Relaxed structures from a DFT study of interstitial H in amorphous InGaZnO4 of low density (5.53 g/cm³)

They can include metastable forms and reference structures, such as a clean host or a free molecule. Learned potentials proposed many of the starting structures, and made any amorphous part.

A periodic cell (Ga24HIn24O96Zn24, charge -1), relaxed in r2SCAN:
169
Lattice="12.9385 0 0 0 12.9385 0 0 0 12.9385" pbc="T T T"
O 9.192 11.611 -0.001
O 10.427 4.231 0.076
O 1.062 8.037 0.284
Ga 7.424 11.156 0.377
O 4.012 9.915 0.498
Ga 3.097 0.526 0.61
O 9.753 7.179 0.571
Ga 9.421 0.34 0.92
O 5.773 2.105 0.931
O 7.375 5.087 0.852
O 2.196 5.241 0.859
O 1.302 0.037 0.968
Zn 0.671 1.818 0.973
O 2.792 2.371 1.094
O 12.798 3.457 1.339
O 11.268 0.072 1.392
O 5.575 7.572 1.367
In 12.801 11.438 1.383
In 4.05 6.135 1.601
Zn 10.807 8.252 1.596
Zn 6.294 3.75 1.717
O 1.679 10.204 1.691
O 4.3 12.643 1.664
O 7.781 12.82 1.822
In 10.817 3.543 2.01
O 6.935 10.319 1.963
Ga 0.862 4.828 2.087
In 8.564 6.271 2.093
O 11.906 9.576 2.177
In 1.053 8.211 2.375
In 3.626 10.8 2.391
O 12.879 6.366 2.545
In 5.925 0.806 2.566
O 9.726 1.861 2.578
Ga 6.291 8.757 2.628
Ga 3.278 3.095 2.764
O 4.636 4.415 2.775
O 2.893 7.292 2.883
O 9.193 4.516 2.993
Zn 11.016 0.299 3.312
O 10.269 7.21 3.294
O 6.863 2.69 3.393
O 1.751 3.896 3.444
O 7.433 7.494 3.393
Zn 7.786 11.573 3.367
O 4.248 1.843 3.714
Ga 8.648 2.905 3.75
O 4.857 9.437 3.689
O 12.581 11.722 3.685
O 11.794 4.22 3.785
Ga 11.588 6.056 3.904
Ga 12.127 9.97 4.024
Zn 3.941 7.73 4.347
O 0.615 8.846 4.302
O 3.44 11.738 4.272
O 6.236 12.542 4.3
Zn 9.153 8.398 4.422
O 9.642 12.442 4.449
O 8.143 10.07 4.532
O 1.542 1.173 4.579
Ga 3.273 0.573 4.69
In 0.263 2.887 4.652
In 5.522 3.598 4.797
O 11.786 1.326 4.882
Zn 5.031 10.872 5.096
O 10.802 9.682 5.245
Zn 6.991 6.705 5.284
O 9.069 2.603 5.499
O 7.085 4.806 5.458
In 0.232 12.694 5.514
O 12.075 6.491 5.614
O 5.152 7.108 5.642
Ga 9.326 11.001 5.577
O 3.751 3.88 5.816
Zn 0.736 7.637 5.786
O 8.629 7.385 5.987
In 10.06 0.875 6.13
O 2.469 6.838 6.222
In 6.319 0.325 6.28
O 3.941 0.832 6.426
Zn 2.247 4.92 6.421
O 0.167 3.964 6.475
O 6.166 2.395 6.561
O 1.622 11.566 6.619
O 8.326 12.67 6.721
O 11.485 11.938 6.776
In 8.119 3.787 6.947
O 5.59 11.347 6.872
Ga 11.851 5.347 7.024
Ga 4.068 7.366 7.09
O 0.311 8.769 7.283
O 3.968 9.213 7.255
O 9.212 10.174 7.311
O 0.653 0.987 7.419
In 11.473 9.848 7.392
In 4.202 2.796 7.539
Ga 8.843 8.298 7.494
O 10.23 4.724 7.634
In 2.021 9.931 7.734
In 2.551 0.093 7.829
Zn 12.549 2.603 7.79
O 10.911 1.502 7.977
O 2.499 4.221 8.217
O 10.554 8.056 8.205
Zn 8.258 11.551 8.28
Ga 4.962 10.439 8.448
O 12.851 5.906 8.468
O 8.135 2.435 8.615
O 7.438 8.079 8.629
In 12.25 12.733 8.658
O 7.758 5.018 8.811
O 4.488 6.677 8.791
O 3.378 11.408 8.938
Zn 0.424 7.663 9.043
O 3.348 1.578 9.106
O 5.213 3.803 9.127
Zn 6.488 6.462 9.239
O 12.445 10.685 9.168
O 6.596 11.104 9.335
Ga 1.122 4.787 9.351
Ga 9.579 5.017 9.359
O 2.033 8.7 9.355
O 0.07 3.248 9.602
In 9.654 1.499 9.712
Ga 6.857 3.224 9.692
Zn 3.71 4.883 9.71
O 8.659 12.548 9.923
Ga 3.558 7.94 9.994
O 4.984 9.192 9.977
O 1.012 12.937 10.034
O 2.114 6.208 10.133
Ga 10.501 8.151 10.063
In 7.343 9.231 10.316
O 11.091 0.131 10.438
O 6.358 1.376 10.39
O 10.088 3.505 10.428
In 1.653 1.947 10.466
O 9.938 6.426 10.503
O 9.467 9.627 10.452
Ga 6.908 12.541 10.497
O 12.264 8.336 10.622
Zn 4.482 1.655 10.742
Zn 2.605 11.836 10.705
Ga 12.901 10.063 10.88
O 2.335 3.83 11.018
O 6.397 6.952 11.2
Zn 10.029 11.427 11.214
O 7.21 3.95 11.363
O 1.681 10.382 11.51
In 11.949 3.567 11.557
Zn 12.579 0.009 11.687
O 3.185 0.485 11.707
H 4.712 2.852 11.769
O 12.568 5.517 11.781
O 3.372 7.807 11.866
O 0.094 1.859 12.016
In 1.516 6.345 12.114
Zn 8.856 3.49 12.239
Ga 6.434 5.425 12.22
O 12.099 11.129 12.206
O 6.462 12.369 12.242
Zn 10.787 6.132 12.302
O 7.027 9.621 12.267
In 5.289 8.539 12.448
O 8.848 1.561 12.519
Zn 6.876 1.359 12.557
Zn 3.49 3.642 12.6
O 4.709 5.159 12.806
Ga 2.35 9.354 12.866

A periodic cell (Ga24HIn24O96Zn24, charge -1), relaxed in HSE06:
169
Lattice="12.9385 0 0 0 12.9385 0 0 0 12.9385" pbc="T T T"
O 10.419 4.209 0.075
O 1.115 8.005 0.276
Ga 7.407 11.124 0.364
O 4.018 9.869 0.509
Ga 3.089 0.504 0.608
O 9.748 7.18 0.583
O 1.285 0.038 0.949
Ga 9.403 0.293 0.93
Zn 0.707 1.847 0.94
O 7.354 5.082 0.87
O 2.185 5.236 0.877
O 5.779 2.084 0.962
O 2.799 2.349 1.109
O 11.222 0.017 1.437
O 12.785 3.446 1.364
O 5.556 7.539 1.385
In 12.799 11.439 1.391
In 4.042 6.095 1.621
Zn 10.813 8.247 1.613
Zn 6.293 3.733 1.742
O 1.682 10.195 1.676
O 4.293 12.619 1.654
O 7.772 12.797 1.84
O 6.91 10.29 1.947
In 10.806 3.53 2.006
Ga 0.855 4.812 2.096
In 8.56 6.257 2.074
O 11.941 9.562 2.18
In 1.094 8.186 2.356
In 3.619 10.785 2.38
In 5.911 0.789 2.579
O 9.734 1.868 2.621
O 12.898 6.364 2.55
Ga 6.273 8.734 2.626
Ga 3.27 3.077 2.783
O 4.627 4.39 2.795
O 2.909 7.262 2.888
O 9.189 4.514 2.974
Zn 10.996 0.308 3.346
O 10.276 7.18 3.28
O 6.864 2.678 3.419
O 7.426 7.471 3.377
Zn 7.748 11.54 3.366
O 1.737 3.87 3.451
O 4.233 1.816 3.715
O 4.849 9.434 3.687
O 12.597 11.718 3.704
Ga 8.65 2.923 3.765
O 11.793 4.216 3.77
Ga 11.603 6.046 3.89
Ga 12.222 9.952 4.013
O 3.422 11.739 4.25
O 0.696 8.828 4.283
O 6.229 12.533 4.302
Zn 3.918 7.742 4.37
Zn 9.139 8.318 4.394
O 8.277 10.046 4.44
O 9.646 12.453 4.535
O 1.52 1.174 4.613
Ga 3.245 0.565 4.694
In 0.237 2.882 4.661
In 5.531 3.591 4.806
O 11.773 1.323 4.916
Zn 4.99 10.884 5.096
Zn 6.976 6.698 5.293
O 10.924 9.639 5.257
O 9.084 2.657 5.511
O 7.076 4.804 5.466
Ga 9.501 10.901 5.482
In 0.21 12.697 5.537
O 12.073 6.483 5.596
O 5.146 7.121 5.658
O 3.76 3.86 5.807
Zn 0.721 7.639 5.796
O 8.598 7.415 6.003
In 10.012 0.904 6.151
O 2.485 6.866 6.209
In 6.291 0.352 6.269
O 3.927 0.831 6.423
Zn 2.314 4.956 6.392
O 0.115 3.949 6.474
O 6.136 2.414 6.564
O 1.616 11.573 6.623
O 11.497 11.919 6.8
O 8.248 12.911 6.846
O 5.588 11.367 6.856
In 8.107 3.805 6.957
Ga 11.821 5.342 7
Ga 4.072 7.395 7.103
O 3.969 9.24 7.227
O 9.205 10.23 7.237
O 0.33 8.783 7.293
O 0.647 0.974 7.446
In 11.508 9.86 7.423
In 4.201 2.801 7.539
Ga 8.83 8.361 7.484
O 10.205 4.745 7.635
In 2.034 9.939 7.722
In 2.545 0.1 7.819
Zn 12.547 2.593 7.792
O 10.915 1.494 7.974
O 2.491 4.244 8.19
O 10.53 8.126 8.206
Zn 8.242 11.606 8.212
O 12.822 5.939 8.421
Ga 4.963 10.475 8.422
O 8.144 2.5 8.639
O 7.455 8.116 8.644
In 12.249 12.736 8.672
O 7.742 5.048 8.811
O 4.476 6.694 8.799
O 3.37 11.425 8.924
O 3.331 1.588 9.09
O 5.194 3.796 9.134
Zn 0.445 7.67 9.072
O 12.45 10.704 9.191
Ga 1.085 4.817 9.267
Zn 6.497 6.501 9.26
O 2.077 8.683 9.316
O 6.605 11.145 9.308
Ga 9.555 5.017 9.361
O 0.089 3.279 9.599
In 9.651 1.502 9.669
Ga 6.839 3.237 9.704
Zn 3.673 4.87 9.724
O 5.02 9.228 9.919
O 8.675 12.56 9.911
Ga 3.61 7.989 9.979
O 1.006 0.028 10.053
O 2.029 6.179 10.137
Ga 10.482 8.168 10.062
In 7.325 9.302 10.294
O 11.089 0.154 10.436
O 6.363 1.38 10.383
O 10.095 3.498 10.419
In 1.65 1.974 10.455
O 9.946 6.433 10.487
O 9.45 9.641 10.451
Ga 6.93 12.563 10.479
O 12.246 8.36 10.615
Zn 4.476 1.646 10.721
Zn 2.588 11.847 10.698
Ga 12.892 10.076 10.899
O 2.417 3.796 11.037
O 6.364 6.927 11.223
Zn 10.006 11.451 11.2
O 7.224 3.959 11.364
In 11.94 3.582 11.543
O 1.69 10.361 11.49
Zn 12.584 0.031 11.68
O 3.191 0.481 11.71
H 4.805 2.804 11.793
O 12.551 5.511 11.821
O 3.404 7.807 11.822
O 0.092 1.895 12
In 1.514 6.297 12.119
Zn 8.864 3.445 12.227
Ga 6.424 5.403 12.236
O 12.12 11.15 12.223
O 6.477 12.347 12.218
Zn 10.753 6.119 12.3
O 7.003 9.599 12.25
In 5.302 8.489 12.476
Zn 6.861 1.327 12.577
O 8.828 1.539 12.568
Zn 3.556 3.576 12.608
O 4.709 5.131 12.838
Ga 2.368 9.337 12.841
O 9.172 11.583 12.933

A periodic cell (Ga24HIn24O96Zn24, charge -1), relaxed in r2SCAN:
169
Lattice="12.9385 0 0 0 12.9385 0 0 0 12.9385" pbc="T T T"
O 10.406 4.218 0.072
O 4.78 4.982 0.112
O 9.171 11.599 0.069
O 1.05 8.067 0.277
Ga 7.385 11.143 0.416
O 3.978 9.854 0.511
Ga 3.099 0.525 0.578
O 9.65 7.186 0.571
O 1.26 0.015 0.804
O 5.588 2.077 0.844
O 2.159 5.237 0.83
Zn 0.658 1.805 0.945
O 7.442 4.964 0.878
Ga 9.384 0.349 0.959
O 2.733 2.326 1.206
O 12.786 3.45 1.25
O 11.26 0.101 1.391
O 5.54 7.535 1.399
In 12.766 11.441 1.39
Zn 6.136 3.729 1.646
Zn 10.686 8.296 1.576
In 4 6.14 1.717
O 1.641 10.216 1.681
O 4.227 12.602 1.686
O 7.709 12.815 1.815
In 10.821 3.463 1.97
O 6.834 10.307 2.001
Ga 0.795 4.808 2.084
In 8.527 6.239 2.123
O 11.81 9.602 2.145
In 0.978 8.21 2.371
In 3.606 10.742 2.418
In 5.866 0.794 2.529
O 12.803 6.353 2.511
O 9.68 1.835 2.559
Ga 6.224 8.728 2.685
O 4.585 4.392 2.831
Ga 3.226 3.072 2.887
O 2.83 7.339 2.894
O 9.29 4.532 3.051
Zn 11.007 0.261 3.326
O 6.87 2.683 3.291
O 10.19 7.229 3.274
O 7.371 7.451 3.423
Zn 7.742 11.569 3.375
O 1.689 3.891 3.451
O 4.252 1.806 3.73
Ga 8.642 2.916 3.744
O 11.851 4.156 3.696
O 12.553 11.705 3.681
Ga 11.443 5.962 3.809
O 4.802 9.373 3.782
Ga 11.997 9.975 3.998
O 0.48 8.854 4.273
O 3.424 11.678 4.3
O 6.208 12.561 4.287
O 9.596 12.389 4.408
Zn 3.68 7.83 4.545
Zn 9.092 8.386 4.48
O 1.539 1.14 4.583
O 8.017 10.049 4.564
Ga 3.269 0.523 4.678
In 0.26 2.873 4.728
In 5.61 3.586 4.75
O 11.798 1.268 4.88
Zn 5.052 10.874 5.145
Zn 6.944 6.63 5.248
O 10.681 9.684 5.229
O 7.212 4.747 5.393
O 9.05 2.528 5.487
O 11.857 6.383 5.541
In 0.258 12.617 5.534
Ga 9.193 11 5.601
O 3.84 3.971 5.696
O 4.997 6.816 5.665
Zn 0.464 7.5 5.659
O 2.377 7.362 5.997
O 8.557 7.353 6.033
In 10.105 0.83 6.125
In 6.372 0.371 6.248
O 3.906 0.813 6.4
Zn 3.195 5.637 6.389
O 6.164 2.406 6.529
O 12.8 3.806 6.546
O 1.606 11.37 6.653
O 8.371 12.629 6.705
O 11.465 11.928 6.771
O 5.664 11.46 6.883
In 8.146 3.737 6.961
Ga 11.714 5.264 6.978
Ga 5.147 7.813 7.226
H 6.565 8.444 7.191
O 0.146 8.71 7.177
In 2.099 9.424 7.18
O 4.162 9.383 7.151
O 9.128 10.136 7.348
O 0.649 0.856 7.427
In 4.106 2.792 7.407
In 11.39 9.868 7.382
Ga 8.821 8.24 7.553
O 10.092 4.739 7.654
In 2.564 12.869 7.798
Zn 12.55 2.474 7.87
O 10.899 1.433 8.03
O 2.669 4.496 7.968
O 10.563 8.061 8.225
O 12.784 5.966 8.33
Zn 8.314 11.602 8.329
Ga 5.001 10.592 8.465
O 8.121 2.365 8.624
In 12.235 12.671 8.709
O 4.665 6.74 8.751
O 3.199 1.606 8.936
Ga 1.158 4.871 8.941
O 7.713 4.94 8.894
Zn 0.281 7.754 8.949
O 5.194 3.668 9.069
O 7.854 7.863 9.056
O 2.101 8.481 9.058
O 3.579 11.585 9.073
O 12.251 10.654 9.221
Ga 9.542 5.027 9.406
Zn 6.565 6.441 9.425
O 6.648 11.147 9.359
O 0.281 3.339 9.573
Ga 6.863 3.222 9.673
Zn 3.774 4.807 9.694
In 9.668 1.503 9.769
Ga 3.642 7.986 9.873
O 5.07 9.21 9.893
O 8.641 12.6 9.98
Ga 10.453 8.156 10.08
O 0.998 12.893 10.086
O 2.146 5.807 10.228
In 1.679 1.925 10.435
O 10.126 3.507 10.421
In 7.399 9.344 10.37
O 11.107 0.154 10.528
O 6.269 1.427 10.484
O 9.982 6.404 10.542
Ga 6.877 12.595 10.527
Zn 4.409 1.773 10.556
O 12.266 8.309 10.613
O 9.522 9.677 10.559
Zn 2.634 11.842 10.731
Ga 12.86 10.057 10.876
O 3.186 3.288 11.057
O 6.296 6.875 11.336
Zn 10.088 11.449 11.311
O 7.151 3.9 11.391
O 1.696 10.306 11.393
In 11.972 3.633 11.538
Zn 12.655 0.021 11.724
O 3.254 0.528 11.686
O 3.341 7.798 11.728
O 0.149 1.94 11.95
O 12.541 5.562 11.89
In 1.474 6.428 12.065
O 12.118 11.118 12.231
Zn 8.806 3.496 12.304
Ga 6.423 5.357 12.31
O 6.98 9.596 12.319
O 6.444 12.35 12.263
Zn 10.746 6.139 12.365
In 5.255 8.477 12.464
Zn 6.838 1.348 12.59
O 8.798 1.565 12.555
Zn 3.338 3.717 12.877
Ga 2.307 9.391 12.854

A periodic cell (Ga24HIn24O96Zn24, charge -1), relaxed in HSE06:
169
Lattice="12.9385 0 0 0 12.9385 0 0 0 12.9385" pbc="T T T"
O 10.411 4.198 0.066
O 4.772 4.981 0.119
O 9.155 11.587 0.06
O 1.089 8.043 0.281
Ga 7.381 11.116 0.396
O 3.978 9.83 0.526
Ga 3.084 0.509 0.579
O 9.661 7.165 0.596
O 1.248 0.012 0.81
O 2.158 5.225 0.836
Zn 0.669 1.815 0.933
O 5.604 2.07 0.871
O 7.418 4.983 0.903
Ga 9.375 0.324 0.966
O 2.735 2.312 1.209
O 12.775 3.44 1.279
O 11.239 0.066 1.4
O 5.524 7.521 1.418
In 12.762 11.434 1.384
Zn 10.685 8.292 1.597
Zn 6.149 3.719 1.675
In 4.003 6.115 1.735
O 1.638 10.205 1.673
O 4.224 12.591 1.676
O 7.701 12.808 1.82
In 10.811 3.473 1.974
O 6.867 10.27 1.98
Ga 0.796 4.795 2.09
In 8.532 6.231 2.132
O 11.799 9.621 2.14
In 1.013 8.197 2.367
In 3.59 10.743 2.411
In 5.855 0.784 2.536
O 12.83 6.352 2.517
O 9.697 1.84 2.572
Ga 6.222 8.718 2.688
O 4.582 4.377 2.841
Ga 3.226 3.062 2.888
O 2.844 7.316 2.901
O 9.269 4.515 3.037
Zn 11.016 0.256 3.33
O 6.868 2.67 3.322
O 10.201 7.215 3.284
O 7.377 7.444 3.418
Zn 7.729 11.549 3.362
O 1.685 3.87 3.451
O 4.239 1.794 3.73
Ga 8.646 2.902 3.747
O 11.844 4.168 3.693
O 12.568 11.704 3.69
Ga 11.477 5.977 3.816
O 4.799 9.385 3.764
Ga 12.012 9.976 3.987
O 0.476 8.836 4.246
O 3.413 11.69 4.28
O 6.206 12.557 4.277
O 9.612 12.398 4.425
Zn 9.103 8.377 4.491
O 1.52 1.144 4.598
Zn 3.686 7.834 4.553
O 8.052 10.051 4.551
Ga 3.248 0.527 4.681
In 0.244 2.875 4.722
In 5.618 3.57 4.772
O 11.8 1.269 4.887
Zn 5.016 10.884 5.149
O 10.706 9.689 5.227
Zn 6.95 6.625 5.254
O 7.197 4.74 5.43
O 9.048 2.533 5.495
O 11.886 6.377 5.547
In 0.251 12.618 5.54
Ga 9.222 10.997 5.588
O 3.875 3.983 5.728
O 5.013 6.847 5.681
Zn 0.48 7.517 5.666
O 2.389 7.37 6.007
O 8.551 7.367 6.045
In 10.105 0.835 6.115
In 6.396 0.367 6.223
O 3.873 0.828 6.398
Zn 3.227 5.653 6.425
O 6.157 2.378 6.529
O 12.791 3.798 6.536
O 1.607 11.376 6.647
O 8.375 12.648 6.698
O 11.473 11.925 6.777
O 5.655 11.492 6.874
In 8.16 3.743 6.967
Ga 11.724 5.261 6.98
O 4.151 9.418 7.109
Ga 5.15 7.859 7.229
H 6.563 8.511 7.195
O 0.151 8.73 7.178
In 2.098 9.44 7.192
O 9.136 10.151 7.334
O 0.644 0.841 7.44
In 4.114 2.784 7.413
In 11.395 9.876 7.381
Ga 8.815 8.263 7.555
O 10.1 4.746 7.659
In 2.559 12.878 7.785
Zn 12.562 2.47 7.864
O 10.903 1.43 8.009
O 2.669 4.497 7.984
O 10.554 8.09 8.226
O 12.796 5.966 8.328
Zn 8.309 11.615 8.312
Ga 4.995 10.622 8.44
O 8.123 2.39 8.629
O 4.672 6.767 8.733
In 12.235 12.669 8.705
O 3.19 1.607 8.934
O 7.717 4.946 8.898
Zn 0.277 7.764 8.948
Ga 1.16 4.875 8.952
O 2.11 8.479 9.049
O 5.195 3.661 9.073
O 7.848 7.883 9.054
O 3.561 11.592 9.054
O 12.249 10.663 9.219
O 6.645 11.178 9.348
Ga 9.539 5.028 9.406
Zn 6.567 6.452 9.429
O 0.288 3.338 9.57
In 9.679 1.508 9.726
Ga 6.861 3.23 9.683
Zn 3.76 4.775 9.711
O 5.082 9.23 9.822
Ga 3.659 8.005 9.857
O 8.642 12.626 9.96
Ga 10.434 8.172 10.077
O 0.985 12.907 10.094
O 2.141 5.791 10.254
In 7.364 9.369 10.341
In 1.673 1.925 10.43
O 10.135 3.5 10.412
O 11.1 0.165 10.505
O 6.268 1.435 10.496
O 9.985 6.41 10.53
O 9.491 9.684 10.548
Ga 6.89 12.614 10.519
Zn 4.398 1.746 10.551
O 12.247 8.329 10.605
Zn 2.616 11.842 10.716
Ga 12.851 10.067 10.875
O 3.178 3.264 11.067
O 6.272 6.856 11.345
Zn 10.075 11.454 11.3
O 7.166 3.912 11.395
O 1.685 10.305 11.397
In 11.97 3.635 11.528
Zn 12.637 0.035 11.713
O 3.248 0.513 11.692
O 3.361 7.826 11.705
O 0.145 1.957 11.945
O 12.541 5.55 11.897
In 1.472 6.404 12.079
O 12.115 11.129 12.225
O 6.457 12.334 12.247
Zn 8.821 3.461 12.287
Ga 6.42 5.347 12.325
O 6.947 9.586 12.287
Zn 10.729 6.123 12.355
In 5.257 8.447 12.494
Zn 6.835 1.318 12.613
O 8.788 1.551 12.588
Ga 2.321 9.378 12.835
Zn 3.347 3.704 12.883

A periodic cell (Ga24HIn24O96Zn24, charge -1), relaxed in r2SCAN:
169
Lattice="12.9385 0 0 0 12.9385 0 0 0 12.9385" pbc="T T T"
O 10.447 4.241 0.104
O 9.172 11.575 0.054
O 0.989 8.081 0.263
Ga 7.38 11.143 0.343
O 3.942 9.968 0.44
O 9.754 7.249 0.547
Ga 3.103 0.469 0.563
O 7.506 5.101 0.846
O 1.278 0.049 0.875
Ga 9.39 0.316 0.922
Zn 0.822 1.925 0.906
O 5.705 2.202 0.853
O 2.156 5.319 0.884
O 2.853 2.303 1.072
O 5.549 7.58 1.228
O 12.821 3.493 1.307
In 4.036 6.107 1.449
In 12.777 11.492 1.448
O 11.179 0.056 1.504
Zn 10.836 8.312 1.553
O 4.321 12.639 1.646
Zn 6.297 3.849 1.683
O 1.675 10.233 1.708
O 7.747 12.887 1.829
O 6.768 10.377 1.931
In 10.861 3.522 2.025
Ga 0.867 4.843 2.114
In 8.63 6.298 2.099
O 11.935 9.595 2.206
In 1.085 8.194 2.361
In 3.651 10.799 2.387
In 5.898 0.871 2.533
Ga 6.217 8.745 2.538
O 9.705 1.909 2.639
O 12.883 6.387 2.563
Ga 3.276 3.11 2.695
O 4.63 4.442 2.734
O 2.942 7.3 2.791
O 9.282 4.573 3.04
O 6.884 2.742 3.319
O 10.295 7.232 3.255
O 7.399 7.523 3.314
Zn 7.642 11.582 3.338
Zn 10.904 0.372 3.418
O 1.754 3.868 3.44
O 4.246 1.867 3.683
O 4.829 9.429 3.687
O 12.54 11.756 3.737
Ga 8.652 2.989 3.79
O 11.857 4.221 3.776
Ga 11.58 6.047 3.882
Ga 12.232 9.969 4.032
Zn 3.876 7.705 4.333
Zn 9.142 8.366 4.328
O 0.708 8.851 4.297
O 8.322 10.097 4.319
O 3.428 11.759 4.259
O 6.222 12.62 4.291
O 1.516 1.184 4.645
Ga 3.255 0.601 4.653
In 0.264 2.904 4.741
In 5.532 3.648 4.712
O 9.548 12.566 4.686
O 11.726 1.361 4.978
Zn 6.96 6.777 5.214
Zn 4.906 10.837 5.181
O 7.105 4.875 5.301
O 10.924 9.668 5.271
Ga 9.505 10.912 5.432
O 9.052 2.698 5.557
O 12.029 6.49 5.598
O 5.138 7.141 5.631
In 0.16 12.732 5.575
O 3.77 3.887 5.726
Zn 0.658 7.656 5.8
O 8.595 7.464 5.931
O 2.505 7.02 6.118
In 6.21 0.403 6.262
In 9.99 0.958 6.308
O 3.956 0.879 6.379
Zn 2.571 5.157 6.358
O 6.17 2.532 6.556
O 12.872 3.88 6.571
O 1.594 11.581 6.597
In 8.036 3.921 6.899
O 5.603 11.399 6.874
O 11.425 11.987 6.866
Ga 11.732 5.321 6.979
Ga 4.101 7.521 7.085
O 8.104 0.311 7.18
O 3.987 9.348 7.201
O 9.13 10.284 7.192
O 0.27 8.834 7.263
Ga 8.786 8.382 7.443
In 11.451 9.921 7.444
O 0.587 0.987 7.475
In 4.213 2.886 7.509
O 10.125 4.752 7.65
In 2.525 0.132 7.765
In 1.996 9.965 7.765
Zn 12.47 2.581 7.941
O 2.509 4.287 8.086
O 10.824 1.507 8.2
O 10.49 8.16 8.185
Zn 8.17 11.634 8.22
H 7.708 1.558 8.325
O 12.753 5.982 8.384
Ga 4.965 10.466 8.473
O 7.433 7.984 8.583
O 7.73 4.974 8.722
O 4.455 6.778 8.738
In 12.22 12.758 8.764
O 7.928 2.358 8.881
O 3.314 11.417 8.896
O 3.359 1.61 9.006
O 5.225 4.115 8.969
Zn 0.307 7.728 8.99
Ga 1.071 4.865 9.09
Zn 6.383 6.396 9.131
O 2.037 8.511 9.208
O 12.478 10.702 9.204
O 6.705 10.782 9.253
Ga 9.508 4.99 9.408
O 0.242 3.314 9.674
Ga 6.669 3.441 9.877
Zn 3.639 4.709 9.878
In 9.586 1.431 10.024
Ga 3.533 7.898 10.007
Ga 10.481 8.134 10.049
O 8.46 12.557 10.011
O 1.005 0.052 10.099
O 4.835 9.251 10.08
Zn 4.742 0.877 10.209
O 2.095 5.962 10.191
In 7.388 9.05 10.342
Ga 6.582 12.369 10.342
O 10.121 3.481 10.424
O 9.911 6.426 10.495
O 9.458 9.592 10.479
O 11.031 0.008 10.565
In 1.812 1.959 10.572
O 12.235 8.345 10.607
Zn 2.571 11.825 10.693
Ga 12.849 10.072 10.935
O 5.79 2.307 11.085
O 6.391 7.066 11.121
O 2.946 3.509 11.243
O 7.529 4.384 11.229
Zn 9.85 11.409 11.203
O 1.699 10.289 11.392
In 11.979 3.606 11.562
Zn 12.615 0.012 11.748
O 3.277 0.467 11.654
O 12.529 5.565 11.791
O 3.325 7.699 11.873
O 0.106 1.891 11.999
In 1.484 6.35 12.132
Ga 6.581 5.628 12.246
O 6.482 12.364 12.21
Zn 8.835 3.54 12.332
Zn 10.763 6.148 12.314
In 5.198 8.657 12.347
O 7.019 9.611 12.257
O 12.173 11.125 12.307
Zn 6.842 1.314 12.479
O 8.85 1.578 12.468
Zn 4.381 3.119 12.462
O 4.941 5.005 12.81
Ga 2.265 9.402 12.883
